Relaxed structures: Fm-3m SrS(100) on P42/mnm GeO2(100)

2 cells of SrS(100) on 3 of GeO2(100), with [011] along [010]; the film is strained by +3.3% and +1.2% in the plane and −0.6% along its normal. The learned potential PET-MAD placed the film on the substrate, for up to three pairs of terminations. DFT then relaxed up to 6 Å on each side of the interface, with the rest of the substrate held and the rest of the film rigid, and the same atoms of each slab alone.

The interface (24 Ge, 48 O, 12 S and 12 Sr atoms), relaxed in r2SCAN+rVV10:
96
Lattice="0 4.3996 0 -8.6258 0 0 0 0 48" pbc="T T F"
O -5.751 1.603 6.582
O -2.876 1.603 6.582
O -0.001 1.603 6.582
Ge -7.189 2.125 7.554
Ge -4.314 2.125 7.554
Ge -1.438 2.125 7.554
O -5.75 3.203 8.325
O -2.875 3.203 8.325
O 0 3.203 8.325
O -7.188 0.923 8.939
O -4.313 0.923 8.939
O -1.438 0.923 8.939
Ge -5.75 0.002 9.753
Ge -2.875 0.002 9.753
Ge 0 0.002 9.753
O -7.188 3.545 10.597
O -4.312 3.545 10.597
O -1.437 3.545 10.597
O -5.751 1.345 11.104
O -2.875 1.345 11.104
O 0 1.345 11.104
Ge -7.188 2.2 11.955
Ge -4.313 2.2 11.955
Ge -1.438 2.2 11.955
O -5.751 3.055 12.811
O -2.875 3.055 12.811
O 0 3.055 12.811
O -7.188 0.856 13.3
O -4.313 0.856 13.3
O -1.438 0.856 13.3
Ge -5.751 0 14.155
Ge -2.875 0 14.155
Ge 0 0 14.155
O -7.188 3.544 15.011
O -4.313 3.544 15.011
O -1.438 3.544 15.011
O -5.751 1.344 15.499
O -2.875 1.344 15.499
O 0 1.344 15.499
Ge -7.188 2.2 16.355
Ge -4.313 2.2 16.355
Ge -1.438 2.2 16.355
O -5.751 3.055 17.211
O -2.875 3.055 17.211
O 0 3.055 17.211
O -7.188 0.856 17.699
O -4.313 0.856 17.699
O -1.438 0.856 17.699
Ge -5.751 0 18.555
Ge -2.875 0 18.555
Ge 0 0 18.555
O -7.181 3.531 19.396
O -4.32 3.53 19.39
O -1.434 3.524 19.366
O -8.598 1.318 19.927
O -2.894 1.313 19.922
O -5.751 1.328 19.959
Ge -1.43 2.18 20.678
Ge -7.147 2.235 20.814
Ge -4.35 2.232 20.797
O -2.848 3.122 21.474
O -0.018 3.128 21.502
O -5.744 3.155 21.642
O -1.43 1.008 22.148
O -7.21 1.024 22.28
O -4.278 1.022 22.26
Ge -2.854 4.325 22.8
Ge -0.008 4.324 22.847
Ge -5.726 0.081 23.288
O -7.29 3.609 23.826
O -4.167 3.587 23.798
O -1.451 3.706 23.805
S -5.613 1.093 25.531
Sr -3.188 3.239 25.984
Sr -7.835 3.229 26.116
S -1.204 1.099 26.303
Sr -5.508 1.046 29.067
Sr -1.212 1.054 29.127
S -7.608 3.253 29.099
S -3.417 3.253 29.051
S -5.51 1.054 32.071
S -1.197 1.054 32.071
Sr -7.666 3.253 32.071
Sr -3.353 3.253 32.071
Sr -5.51 1.054 35.066
Sr -1.197 1.054 35.066
S -7.666 3.253 35.066
S -3.353 3.253 35.066
S -5.508 1.057 38.054
S -1.195 1.057 38.054
Sr -7.66 3.258 38.067
Sr -3.347 3.258 38.067
Sr -5.506 1.055 40.983
Sr -1.194 1.055 40.983
S -7.663 3.256 41.032
S -3.35 3.256 41.032

The strained slab of Fm-3m SrS(100) alone (12 S and 12 Sr atoms), relaxed in r2SCAN+rVV10:
24
Lattice="0 4.3996 0 -8.6258 0 0 0 0 28" pbc="T T F"
S -5.174 1.385 6.535
S -0.86 1.383 6.534
Sr -7.331 3.583 6.585
Sr -3.017 3.584 6.585
Sr -5.176 1.385 9.501
Sr -0.863 1.382 9.5
S -7.333 3.585 9.517
S -3.02 3.585 9.516
S -5.177 1.383 12.505
S -0.864 1.383 12.505
Sr -7.333 3.582 12.505
Sr -3.02 3.582 12.505
Sr -5.177 1.383 15.5
Sr -0.864 1.383 15.5
S -7.333 3.582 15.5
S -3.02 3.582 15.5
S -5.175 1.386 18.488
S -0.862 1.386 18.488
Sr -7.327 3.587 18.501
Sr -3.014 3.587 18.501
Sr -5.173 1.384 21.417
Sr -0.86 1.384 21.417
S -7.33 3.584 21.466
S -3.017 3.584 21.466
